Relaxed structures from a DFT study of Ag at the (11-21)[1-100] symmetric tilt grain boundary in hcp Ru

They can include metastable forms and reference structures, such as a clean host or a free molecule. Learned potentials proposed many of the starting structures, and made any amorphous part.

A slab (AgRu160, net moment 3.6 μB), relaxed in r2SCAN with the first 28 atoms held:
161
Lattice="9.3673 0 0 -4.6836 8.9433 0 0 0 37.85" pbc="T T F"
Ru 1.324 0.808 16.659
Ru 6.008 0.808 16.659
Ru -1.018 5.279 16.659
Ru 3.666 5.279 16.659
Ru -0.171 2.824 17.26
Ru 4.512 2.824 17.26
Ru -2.513 7.295 17.26
Ru 2.17 7.295 17.26
Ru 3.639 0.375 17.881
Ru 8.323 0.375 17.881
Ru 1.298 4.847 17.881
Ru 5.981 4.847 17.881
Ru 2.342 2.521 18.608
Ru 7.025 2.521 18.608
Ru 0 6.993 18.608
Ru 4.683 6.993 18.608
Ru 1.017 0.392 19.326
Ru 5.701 0.392 19.326
Ru -1.324 4.863 19.326
Ru 3.359 4.863 19.326
Ru 0.151 2.844 19.934
Ru 4.834 2.844 19.934
Ru -2.191 7.316 19.934
Ru 2.492 7.316 19.934
Ru 3.34 0.829 20.549
Ru 8.024 0.829 20.549
Ru 0.998 5.301 20.549
Ru 5.682 5.301 20.549
Ag -0.233 2.035 5.52
Ru 6.043 4.03 6.479
Ru 1.415 4.096 6.482
Ru -0.96 8.521 6.498
Ru 3.688 8.478 6.482
Ru 2.16 1.645 7.027
Ru 6.806 1.614 7.041
Ru -0.176 6.11 7.053
Ru 4.49 6.1 7.058
Ru -0.962 3.702 7.622
Ru 3.718 3.676 7.611
Ru -3.291 8.149 7.615
Ru 1.375 8.144 7.613
Ru -0.187 1.193 8.242
Ru 4.506 1.215 8.238
Ru -2.525 5.686 8.214
Ru 2.178 5.711 8.256
Ru 1.351 3.261 8.906
Ru 6.044 3.254 8.912
Ru -0.996 7.731 8.922
Ru 3.699 7.719 8.933
Ru 2.139 0.819 9.539
Ru 6.827 0.815 9.549
Ru -0.201 5.289 9.55
Ru 4.49 5.283 9.552
Ru -0.972 2.845 10.195
Ru 3.705 2.838 10.2
Ru -3.316 7.309 10.194
Ru 1.362 7.313 10.207
Ru -0.199 0.412 10.831
Ru 4.484 0.406 10.841
Ru -2.537 4.876 10.839
Ru 2.144 4.878 10.839
Ru 1.364 2.436 11.495
Ru 6.047 2.433 11.497
Ru -0.979 6.905 11.502
Ru 3.705 6.907 11.5
Ru -0.193 4.466 12.131
Ru 4.489 4.466 12.131
Ru -2.537 8.941 12.128
Ru 2.148 8.94 12.133
Ru -0.981 2.03 12.767
Ru 3.704 2.03 12.767
Ru -3.322 6.503 12.767
Ru 1.362 6.502 12.768
Ru 2.146 4.062 13.413
Ru 6.829 4.062 13.411
Ru -0.196 8.535 13.413
Ru 4.489 8.533 13.416
Ru 1.363 1.619 14.064
Ru 6.047 1.62 14.065
Ru -0.978 6.091 14.065
Ru 3.706 6.09 14.065
Ru -0.199 3.65 14.715
Ru 4.485 3.65 14.715
Ru -2.541 8.123 14.714
Ru 2.143 8.122 14.716
Ru 3.701 1.198 15.354
Ru 8.385 1.199 15.354
Ru 1.359 5.67 15.354
Ru 6.043 5.67 15.354
Ru 2.178 3.226 15.995
Ru 6.861 3.227 15.996
Ru -0.164 7.698 15.995
Ru 4.519 7.698 15.995
Ru 2.49 3.248 21.212
Ru 7.174 3.248 21.212
Ru 0.148 7.719 21.213
Ru 4.832 7.719 21.213
Ru 0.962 1.221 21.85
Ru -1.38 5.693 21.85
Ru 3.304 5.693 21.85
Ru 5.645 1.221 21.85
Ru 0.177 3.672 22.487
Ru 4.861 3.672 22.487
Ru -2.165 8.143 22.487
Ru 2.519 8.143 22.487
Ru 3.298 1.64 23.141
Ru 7.982 1.64 23.141
Ru 0.956 6.111 23.141
Ru 5.64 6.111 23.141
Ru 2.517 4.081 23.789
Ru 7.201 4.081 23.788
Ru 0.175 8.552 23.789
Ru 4.859 8.552 23.789
Ru 0.957 2.053 24.435
Ru 5.641 2.053 24.435
Ru -1.385 6.524 24.435
Ru 3.299 6.524 24.435
Ru 2.515 0.02 25.076
Ru 7.198 0.02 25.076
Ru 0.173 4.492 25.076
Ru 4.856 4.492 25.076
Ru 3.3 2.455 25.716
Ru 7.984 2.455 25.716
Ru 0.958 6.927 25.716
Ru 5.642 6.927 25.716
Ru 0.176 0.423 26.351
Ru 4.86 0.423 26.351
Ru -2.166 4.894 26.351
Ru 2.518 4.894 26.351
Ru 0.955 2.869 27.009
Ru 5.639 2.869 27.009
Ru -1.387 7.341 27.009
Ru 3.297 7.341 27.009
Ru 2.52 0.831 27.649
Ru 7.203 0.831 27.649
Ru 0.178 5.302 27.65
Ru 4.861 5.302 27.649
Ru -1.389 3.279 28.304
Ru 3.294 3.279 28.304
Ru -3.731 7.751 28.304
Ru 0.953 7.751 28.304
Ru 0.164 1.25 28.926
Ru 4.847 1.25 28.927
Ru -2.178 5.721 28.926
Ru 2.505 5.721 28.927
Ru 0.974 3.681 29.625
Ru 5.657 3.681 29.625
Ru -1.368 8.153 29.625
Ru 3.316 8.153 29.624
Ru 2.541 1.671 30.236
Ru 7.225 1.672 30.236
Ru 0.2 6.144 30.236
Ru 4.883 6.144 30.236
Ru -1.375 4.098 30.796
Ru 3.309 4.098 30.795
Ru -3.718 8.571 30.796
Ru 0.967 8.57 30.795
Ru 0.185 2.038 31.351
Ru 4.869 2.038 31.351
Ru -2.158 6.508 31.351
Ru 2.527 6.51 31.351

A slab (Ru160, net moment 4.5 μB), relaxed in r2SCAN with the first 28 atoms held:
160
Lattice="9.3673 0 0 -4.6836 8.9433 0 0 0 37.85" pbc="T T F"
Ru 1.324 0.808 16.659
Ru 6.008 0.808 16.659
Ru -1.018 5.279 16.659
Ru 3.666 5.279 16.659
Ru -0.171 2.824 17.26
Ru 4.512 2.824 17.26
Ru -2.513 7.295 17.26
Ru 2.17 7.295 17.26
Ru 3.639 0.375 17.881
Ru 8.323 0.375 17.881
Ru 1.298 4.847 17.881
Ru 5.981 4.847 17.881
Ru 2.342 2.521 18.608
Ru 7.025 2.521 18.608
Ru 0 6.993 18.608
Ru 4.683 6.993 18.608
Ru 1.017 0.392 19.326
Ru 5.701 0.392 19.326
Ru -1.324 4.863 19.326
Ru 3.359 4.863 19.326
Ru 0.151 2.844 19.934
Ru 4.834 2.844 19.934
Ru -2.191 7.316 19.934
Ru 2.492 7.316 19.934
Ru 3.34 0.829 20.549
Ru 8.024 0.829 20.549
Ru 0.998 5.301 20.549
Ru 5.682 5.301 20.549
Ru 1.374 4.048 6.498
Ru 6.056 4.046 6.498
Ru -0.968 8.52 6.498
Ru 3.714 8.518 6.498
Ru 2.157 1.637 7.054
Ru 6.839 1.637 7.053
Ru -0.185 6.108 7.053
Ru 4.498 6.109 7.054
Ru -0.954 3.683 7.613
Ru 3.73 3.682 7.612
Ru -3.295 8.155 7.613
Ru 1.388 8.154 7.613
Ru -0.179 1.22 8.223
Ru 4.505 1.22 8.224
Ru -2.522 5.691 8.223
Ru 2.164 5.691 8.224
Ru 1.352 3.259 8.922
Ru 6.037 3.259 8.922
Ru -0.99 7.731 8.921
Ru 3.695 7.731 8.922
Ru 2.14 0.817 9.546
Ru 6.824 0.817 9.546
Ru -0.202 5.289 9.546
Ru 4.482 5.289 9.546
Ru -0.976 2.84 10.2
Ru 3.707 2.84 10.201
Ru -3.318 7.312 10.201
Ru 1.366 7.312 10.2
Ru -0.197 0.406 10.841
Ru 4.486 0.406 10.841
Ru -2.539 4.878 10.841
Ru 2.144 4.878 10.841
Ru 1.364 2.434 11.5
Ru 6.047 2.434 11.5
Ru -0.978 6.905 11.5
Ru 3.705 6.905 11.5
Ru -0.194 4.467 12.13
Ru 4.49 4.467 12.13
Ru -2.536 8.939 12.131
Ru 2.148 8.939 12.13
Ru -0.981 2.031 12.766
Ru 3.703 2.031 12.766
Ru -3.322 6.503 12.766
Ru 1.361 6.503 12.766
Ru 2.146 4.062 13.412
Ru 6.83 4.063 13.412
Ru -0.196 8.534 13.412
Ru 4.488 8.534 13.412
Ru 1.364 1.619 14.065
Ru 6.048 1.619 14.065
Ru -0.978 6.091 14.065
Ru 3.706 6.091 14.066
Ru -0.199 3.65 14.716
Ru 4.484 3.65 14.716
Ru -2.541 8.122 14.716
Ru 2.142 8.122 14.716
Ru 3.701 1.198 15.355
Ru 8.385 1.198 15.355
Ru 1.359 5.67 15.355
Ru 6.043 5.67 15.355
Ru 2.178 3.226 15.995
Ru 6.861 3.226 15.995
Ru -0.164 7.698 15.995
Ru 4.519 7.698 15.995
Ru 2.49 3.248 21.212
Ru 7.174 3.248 21.212
Ru 0.148 7.719 21.213
Ru 4.832 7.719 21.212
Ru 0.962 1.221 21.85
Ru 5.645 1.221 21.85
Ru -1.38 5.693 21.85
Ru 3.304 5.693 21.85
Ru 0.177 3.672 22.487
Ru 4.861 3.672 22.487
Ru -2.165 8.143 22.487
Ru 2.519 8.143 22.487
Ru 3.298 1.64 23.141
Ru 7.982 1.64 23.141
Ru 0.957 6.111 23.141
Ru 5.64 6.111 23.141
Ru 2.517 4.081 23.789
Ru 7.201 4.081 23.789
Ru 0.175 8.552 23.789
Ru 4.859 8.552 23.789
Ru 0.957 2.053 24.435
Ru 5.641 2.053 24.435
Ru -1.385 6.524 24.435
Ru 3.299 6.524 24.435
Ru 2.515 0.02 25.076
Ru 7.198 0.02 25.076
Ru 0.173 4.492 25.076
Ru 4.857 4.492 25.076
Ru 3.3 2.455 25.716
Ru 7.984 2.455 25.716
Ru 0.958 6.927 25.716
Ru 5.642 6.927 25.716
Ru 0.176 0.423 26.351
Ru 4.86 0.423 26.351
Ru -2.165 4.894 26.351
Ru 2.518 4.894 26.351
Ru 0.955 2.869 27.009
Ru 5.639 2.869 27.009
Ru -1.387 7.341 27.009
Ru 3.297 7.341 27.009
Ru 2.52 0.831 27.649
Ru 7.203 0.831 27.649
Ru 0.178 5.302 27.649
Ru 4.861 5.302 27.649
Ru -1.389 3.279 28.304
Ru 3.295 3.279 28.304
Ru -3.731 7.751 28.304
Ru 0.953 7.751 28.304
Ru 0.164 1.25 28.927
Ru 4.847 1.25 28.927
Ru -2.178 5.721 28.927
Ru 2.505 5.721 28.927
Ru 0.974 3.681 29.625
Ru 5.658 3.681 29.625
Ru -1.368 8.153 29.625
Ru 3.316 8.153 29.625
Ru 2.541 1.672 30.236
Ru 7.225 1.672 30.236
Ru 0.2 6.144 30.236
Ru 4.883 6.144 30.236
Ru -1.375 4.098 30.796
Ru 3.309 4.098 30.796
Ru -3.717 8.57 30.796
Ru 0.967 8.57 30.796
Ru 0.185 2.038 31.352
Ru 4.869 2.038 31.352
Ru -2.157 6.509 31.352
Ru 2.527 6.51 31.352

A slab (Ru160), relaxed in r2SCAN with the first 28 atoms held:
160
Lattice="9.3673 0 0 -4.6836 8.9433 0 0 0 37.85" pbc="T T F"
Ru 1.324 0.808 16.659
Ru 6.008 0.808 16.659
Ru -1.018 5.279 16.659
Ru 3.666 5.279 16.659
Ru -0.171 2.824 17.26
Ru 4.512 2.824 17.26
Ru -2.513 7.295 17.26
Ru 2.171 7.295 17.26
Ru 3.639 0.375 17.881
Ru 8.323 0.375 17.881
Ru 1.298 4.847 17.881
Ru 5.981 4.847 17.881
Ru 2.342 2.521 18.608
Ru 7.025 2.521 18.608
Ru 0 6.993 18.608
Ru 4.683 6.993 18.608
Ru 1.017 0.392 19.326
Ru 5.701 0.392 19.326
Ru -1.325 4.863 19.326
Ru 3.359 4.863 19.326
Ru 0.151 2.844 19.934
Ru 4.834 2.844 19.934
Ru -2.191 7.316 19.934
Ru 2.492 7.316 19.934
Ru 3.34 0.829 20.549
Ru 8.024 0.829 20.549
Ru 0.998 5.301 20.549
Ru 5.682 5.301 20.549
Ru 1.372 4.049 6.491
Ru 6.054 4.047 6.491
Ru -0.971 8.519 6.491
Ru 3.714 8.521 6.491
Ru 2.156 1.631 7.057
Ru 6.84 1.631 7.057
Ru -0.185 6.102 7.057
Ru 4.498 6.104 7.057
Ru -0.953 3.68 7.615
Ru 3.729 3.68 7.615
Ru -3.295 8.15 7.614
Ru 1.388 8.152 7.615
Ru -0.177 1.22 8.223
Ru 4.506 1.219 8.222
Ru -2.519 5.691 8.222
Ru 2.164 5.691 8.223
Ru 1.351 3.26 8.921
Ru 6.034 3.26 8.921
Ru -0.991 7.732 8.921
Ru 3.692 7.731 8.921
Ru 2.139 0.818 9.547
Ru 6.823 0.817 9.547
Ru -0.203 5.289 9.547
Ru 4.481 5.289 9.547
Ru -0.976 2.84 10.2
Ru 3.707 2.84 10.2
Ru -3.318 7.311 10.2
Ru 1.366 7.311 10.2
Ru -0.197 0.406 10.841
Ru 4.487 0.406 10.841
Ru -2.539 4.878 10.841
Ru 2.145 4.877 10.841
Ru 1.364 2.434 11.499
Ru 6.047 2.434 11.499
Ru -0.978 6.906 11.499
Ru 3.705 6.906 11.499
Ru -0.194 4.467 12.13
Ru 4.489 4.467 12.13
Ru -2.536 8.939 12.13
Ru 2.148 8.939 12.131
Ru -0.981 2.031 12.766
Ru 3.703 2.031 12.766
Ru -3.322 6.502 12.766
Ru 1.361 6.502 12.766
Ru 2.146 4.062 13.412
Ru 6.83 4.062 13.412
Ru -0.196 8.534 13.412
Ru 4.488 8.534 13.412
Ru 1.364 1.619 14.065
Ru 6.048 1.619 14.065
Ru -0.978 6.091 14.065
Ru 3.706 6.091 14.065
Ru -0.199 3.65 14.716
Ru 4.484 3.65 14.716
Ru -2.541 8.122 14.716
Ru 2.142 8.122 14.716
Ru 3.701 1.198 15.354
Ru 8.385 1.198 15.354
Ru 1.359 5.669 15.354
Ru 6.043 5.67 15.354
Ru 2.177 3.226 15.995
Ru 6.861 3.226 15.995
Ru -0.164 7.698 15.995
Ru 4.519 7.698 15.995
Ru 2.49 3.248 21.212
Ru 7.174 3.248 21.212
Ru 0.148 7.719 21.212
Ru 4.832 7.719 21.212
Ru 0.962 1.221 21.85
Ru 5.645 1.221 21.85
Ru -1.38 5.693 21.85
Ru 3.303 5.693 21.85
Ru 0.177 3.672 22.487
Ru 4.861 3.672 22.487
Ru -2.164 8.143 22.487
Ru 2.519 8.143 22.487
Ru 3.299 1.64 23.141
Ru 7.982 1.64 23.141
Ru 0.957 6.111 23.141
Ru 5.64 6.111 23.141
Ru 2.517 4.081 23.789
Ru 7.201 4.081 23.789
Ru 0.176 8.552 23.789
Ru 4.859 8.552 23.789
Ru 0.957 2.053 24.435
Ru 5.641 2.053 24.435
Ru -1.384 6.524 24.435
Ru 3.299 6.524 24.435
Ru 2.515 0.02 25.076
Ru 7.198 0.02 25.076
Ru 0.173 4.492 25.076
Ru 4.857 4.492 25.076
Ru 3.3 2.455 25.716
Ru 7.984 2.455 25.716
Ru 0.958 6.927 25.716
Ru 5.642 6.927 25.716
Ru 0.177 0.423 26.352
Ru 4.86 0.423 26.352
Ru -2.165 4.895 26.352
Ru 2.519 4.895 26.352
Ru 0.956 2.868 27.009
Ru 5.64 2.869 27.009
Ru -1.386 7.34 27.009
Ru 3.298 7.34 27.009
Ru 2.52 0.83 27.65
Ru 7.203 0.83 27.65
Ru 4.861 5.302 27.65
Ru 0.178 5.302 27.65
Ru -1.39 3.279 28.303
Ru 3.294 3.28 28.303
Ru -3.731 7.751 28.303
Ru 0.952 7.751 28.303
Ru 0.162 1.25 28.927
Ru 4.846 1.25 28.927
Ru -2.179 5.722 28.927
Ru 2.505 5.722 28.927
Ru 0.976 3.681 29.625
Ru 5.66 3.681 29.626
Ru -1.366 8.152 29.626
Ru 3.318 8.153 29.625
Ru 2.542 1.669 30.234
Ru 7.225 1.669 30.233
Ru 0.2 6.141 30.234
Ru 4.883 6.141 30.233
Ru -1.375 4.092 30.792
Ru 3.309 4.092 30.792
Ru -3.717 8.565 30.792
Ru 0.967 8.564 30.792
Ru 0.183 2.039 31.358
Ru 4.867 2.039 31.359
Ru -2.159 6.51 31.358
Ru 2.526 6.511 31.359

A slab (AgRu160, net moment 0.3 μB), relaxed in r2SCAN with the first 28 atoms held:
161
Lattice="9.3673 0 0 -4.6836 8.9433 0 0 0 37.85" pbc="T T F"
Ru 1.324 0.808 16.659
Ru 6.008 0.808 16.659
Ru -1.018 5.279 16.659
Ru 3.666 5.279 16.659
Ru -0.171 2.824 17.26
Ru 4.512 2.824 17.26
Ru -2.513 7.295 17.26
Ru 2.17 7.295 17.26
Ru 3.639 0.375 17.881
Ru 8.323 0.375 17.881
Ru 1.298 4.847 17.881
Ru 5.981 4.847 17.881
Ru 2.342 2.521 18.608
Ru 7.025 2.521 18.608
Ru 0 6.993 18.608
Ru 4.683 6.993 18.608
Ru 1.017 0.392 19.326
Ru 5.701 0.392 19.326
Ru -1.324 4.863 19.326
Ru 3.359 4.863 19.326
Ru 0.151 2.844 19.934
Ru 4.834 2.844 19.934
Ru -2.191 7.316 19.934
Ru 2.492 7.316 19.934
Ru 3.34 0.829 20.549
Ru 8.024 0.829 20.549
Ru 0.998 5.301 20.549
Ru 5.682 5.301 20.549
Ag -0.228 2.037 5.52
Ru 6.042 4.029 6.478
Ru 1.418 4.099 6.475
Ru -0.962 8.521 6.491
Ru 3.688 8.48 6.48
Ru 2.16 1.643 7.03
Ru 6.808 1.612 7.041
Ru -0.175 6.105 7.055
Ru 4.489 6.101 7.059
Ru -0.966 3.703 7.622
Ru 3.724 3.672 7.609
Ru 1.381 8.139 7.615
Ru -3.295 8.15 7.619
Ru -0.188 1.195 8.243
Ru 4.508 1.216 8.235
Ru -2.527 5.687 8.211
Ru 2.181 5.709 8.256
Ru 1.348 3.261 8.907
Ru 6.046 3.255 8.911
Ru -1 7.731 8.92
Ru 3.698 7.721 8.932
Ru 2.138 0.818 9.54
Ru 6.827 0.816 9.55
Ru -0.202 5.289 9.551
Ru 4.49 5.284 9.552
Ru -0.972 2.845 10.196
Ru 3.705 2.837 10.198
Ru -3.316 7.309 10.194
Ru 1.363 7.313 10.206
Ru -0.199 0.412 10.831
Ru 4.484 0.405 10.841
Ru -2.537 4.876 10.84
Ru 2.145 4.877 10.839
Ru 1.365 2.437 11.494
Ru 6.046 2.434 11.497
Ru -0.979 6.905 11.501
Ru 3.705 6.908 11.5
Ru -0.193 4.467 12.131
Ru 4.489 4.466 12.13
Ru -2.537 8.941 12.129
Ru 2.147 8.94 12.133
Ru -0.981 2.03 12.767
Ru 3.704 2.03 12.767
Ru -3.323 6.503 12.767
Ru 1.362 6.502 12.768
Ru 2.146 4.062 13.413
Ru 6.829 4.062 13.411
Ru -0.196 8.535 13.413
Ru 4.489 8.533 13.416
Ru 1.363 1.619 14.064
Ru 6.047 1.62 14.065
Ru -0.978 6.091 14.065
Ru 3.706 6.09 14.065
Ru -0.199 3.65 14.715
Ru 4.485 3.65 14.715
Ru -2.541 8.123 14.714
Ru 2.143 8.122 14.716
Ru 3.701 1.198 15.354
Ru 8.385 1.199 15.354
Ru 1.359 5.67 15.354
Ru 6.043 5.67 15.354
Ru 2.178 3.226 15.995
Ru 6.861 3.226 15.996
Ru -0.164 7.698 15.995
Ru 4.519 7.698 15.995
Ru 2.49 3.248 21.212
Ru 7.174 3.248 21.212
Ru 0.148 7.719 21.213
Ru 4.832 7.719 21.213
Ru -1.38 5.693 21.85
Ru 3.303 5.693 21.85
Ru 0.961 1.221 21.85
Ru 5.645 1.221 21.85
Ru 0.177 3.672 22.487
Ru 4.861 3.672 22.487
Ru -2.165 8.143 22.487
Ru 2.519 8.143 22.487
Ru 3.298 1.64 23.141
Ru 7.982 1.64 23.141
Ru 0.957 6.111 23.141
Ru 5.64 6.111 23.141
Ru 2.517 4.081 23.789
Ru 7.201 4.081 23.789
Ru 0.175 8.552 23.789
Ru 4.859 8.552 23.789
Ru 0.957 2.053 24.435
Ru 5.641 2.053 24.435
Ru -1.385 6.524 24.435
Ru 3.299 6.524 24.435
Ru 2.515 0.02 25.076
Ru 7.198 0.02 25.076
Ru 0.173 4.492 25.076
Ru 4.857 4.492 25.076
Ru 3.3 2.455 25.716
Ru 7.984 2.455 25.716
Ru 0.958 6.927 25.716
Ru 5.642 6.927 25.716
Ru 0.177 0.423 26.352
Ru 4.86 0.423 26.352
Ru -2.165 4.895 26.352
Ru 2.518 4.895 26.352
Ru 0.956 2.869 27.009
Ru 5.639 2.869 27.009
Ru -1.386 7.34 27.009
Ru 3.298 7.34 27.009
Ru 2.519 0.83 27.65
Ru 7.203 0.83 27.65
Ru 0.178 5.302 27.65
Ru 4.861 5.302 27.65
Ru -1.39 3.279 28.303
Ru 3.294 3.279 28.303
Ru -3.732 7.751 28.303
Ru 0.952 7.751 28.303
Ru 0.163 1.25 28.927
Ru 4.846 1.25 28.927
Ru -2.179 5.722 28.927
Ru 2.504 5.722 28.927
Ru 0.976 3.681 29.625
Ru 5.66 3.681 29.625
Ru -1.366 8.153 29.626
Ru 3.318 8.153 29.625
Ru 2.542 1.669 30.234
Ru 7.225 1.669 30.234
Ru 0.2 6.141 30.234
Ru 4.883 6.141 30.234
Ru -1.375 4.093 30.792
Ru 3.309 4.093 30.792
Ru -3.717 8.565 30.792
Ru 0.967 8.564 30.792
Ru 0.183 2.039 31.358
Ru 4.867 2.039 31.358
Ru -2.159 6.51 31.358
Ru 2.525 6.511 31.358

A slab (AgRu159, net moment 1.1 μB), relaxed in r2SCAN with the first 28 atoms held:
160
Lattice="9.3673 0 0 -4.6836 8.9433 0 0 0 37.85" pbc="T T F"
Ru 1.324 0.808 16.659
Ru 6.008 0.808 16.659
Ru -1.018 5.279 16.659
Ru 3.666 5.279 16.659
Ru -0.171 2.824 17.26
Ru 4.512 2.824 17.26
Ru -2.513 7.295 17.26
Ru 2.17 7.295 17.26
Ru 3.639 0.375 17.881
Ru 8.323 0.375 17.881
Ru 1.298 4.847 17.881
Ru 5.981 4.847 17.881
Ru 2.342 2.521 18.608
Ru 7.025 2.521 18.608
Ru 0 6.993 18.608
Ru 4.683 6.993 18.608
Ru 1.017 0.392 19.326
Ru 5.701 0.392 19.326
Ru -1.324 4.863 19.326
Ru 3.359 4.863 19.326
Ru 0.151 2.844 19.934
Ru 4.834 2.844 19.934
Ru -2.191 7.316 19.934
Ru 2.492 7.316 19.934
Ru 3.34 0.829 20.549
Ru 8.024 0.829 20.549
Ru 0.998 5.301 20.549
Ru 5.682 5.301 20.549
Ag 1.384 4.05 6.183
Ru 6.055 4.061 6.481
Ru -0.958 8.521 6.491
Ru 3.721 8.527 6.483
Ru 6.832 1.608 7.04
Ru 2.185 1.555 7.06
Ru -0.225 6.136 7.084
Ru 4.48 6.107 7.064
Ru -3.308 8.123 7.631
Ru 1.377 8.133 7.604
Ru -1.011 3.677 7.658
Ru 3.765 3.675 7.654
Ru -0.183 1.229 8.232
Ru 4.513 1.204 8.234
Ru -2.53 5.7 8.242
Ru 2.161 5.719 8.24
Ru 1.346 3.245 8.914
Ru 6.027 3.263 8.891
Ru -0.996 7.728 8.932
Ru 3.691 7.734 8.924
Ru 2.134 0.813 9.543
Ru 6.824 0.815 9.54
Ru -0.192 5.278 9.553
Ru 4.487 5.294 9.554
Ru -0.976 2.841 10.196
Ru 3.706 2.844 10.195
Ru -3.321 7.311 10.209
Ru 1.366 7.308 10.199
Ru -0.197 0.407 10.843
Ru 4.491 0.398 10.842
Ru -2.542 4.879 10.841
Ru 2.144 4.884 10.834
Ru 1.367 2.446 11.465
Ru 6.048 2.436 11.501
Ru -0.98 6.903 11.5
Ru 3.703 6.904 11.501
Ru 2.147 0.004 12.135
Ru -0.194 4.467 12.13
Ru 4.49 4.463 12.133
Ru 2.148 8.94 12.13
Ru -0.981 2.031 12.768
Ru 3.707 2.031 12.767
Ru -3.323 6.502 12.771
Ru 1.362 6.501 12.768
Ru 2.145 4.059 13.409
Ru 6.831 4.062 13.414
Ru -0.196 8.533 13.413
Ru 4.489 8.536 13.412
Ru 1.363 1.621 14.065
Ru 6.047 1.619 14.062
Ru -0.978 6.09 14.067
Ru 3.705 6.091 14.066
Ru -0.199 3.648 14.713
Ru 4.485 3.651 14.716
Ru -2.541 8.123 14.716
Ru 2.143 8.123 14.717
Ru 3.702 1.199 15.352
Ru 8.385 1.199 15.353
Ru 1.359 5.669 15.354
Ru 6.042 5.669 15.355
Ru 2.177 3.227 15.993
Ru 6.861 3.226 15.995
Ru -0.165 7.698 15.995
Ru 4.518 7.698 15.996
Ru 2.49 3.248 21.212
Ru 7.174 3.247 21.212
Ru 0.148 7.72 21.212
Ru 4.832 7.719 21.212
Ru -1.38 5.693 21.85
Ru 0.962 1.222 21.851
Ru 5.645 1.222 21.85
Ru 3.304 5.693 21.85
Ru 0.177 3.672 22.487
Ru 4.861 3.672 22.487
Ru -2.165 8.143 22.487
Ru 2.519 8.143 22.487
Ru 3.299 1.64 23.141
Ru 7.982 1.64 23.141
Ru 0.957 6.112 23.141
Ru 5.64 6.111 23.141
Ru 2.517 4.081 23.789
Ru 7.201 4.081 23.789
Ru 0.175 8.552 23.789
Ru 4.859 8.552 23.789
Ru 0.957 2.053 24.435
Ru 5.641 2.053 24.435
Ru -1.384 6.524 24.435
Ru 3.299 6.524 24.435
Ru 2.515 0.02 25.076
Ru 7.199 0.02 25.076
Ru 0.173 4.492 25.076
Ru 4.857 4.492 25.076
Ru 3.3 2.455 25.716
Ru 7.984 2.455 25.716
Ru 0.958 6.927 25.716
Ru 5.642 6.927 25.716
Ru 0.176 0.423 26.352
Ru 4.86 0.423 26.352
Ru -2.165 4.895 26.352
Ru 2.518 4.895 26.352
Ru 0.955 2.869 27.009
Ru 5.639 2.869 27.009
Ru -1.387 7.341 27.009
Ru 3.297 7.341 27.009
Ru 2.519 0.83 27.65
Ru 7.203 0.831 27.65
Ru 0.177 5.302 27.65
Ru 4.861 5.302 27.65
Ru -1.389 3.278 28.304
Ru 3.294 3.278 28.304
Ru -3.731 7.75 28.304
Ru 0.953 7.75 28.304
Ru 0.164 1.25 28.926
Ru 4.847 1.25 28.926
Ru -2.178 5.722 28.926
Ru 2.505 5.722 28.926
Ru 0.975 3.681 29.623
Ru 5.659 3.681 29.623
Ru -1.367 8.153 29.623
Ru 3.317 8.153 29.623
Ru 2.54 1.67 30.235
Ru 7.223 1.67 30.235
Ru 0.198 6.142 30.235
Ru 4.882 6.142 30.235
Ru -1.376 4.093 30.793
Ru 3.307 4.093 30.793
Ru -3.718 8.565 30.793
Ru 0.965 8.565 30.793
Ru 0.182 2.041 31.359
Ru 4.866 2.041 31.359
Ru -2.16 6.512 31.359
Ru 2.524 6.512 31.359
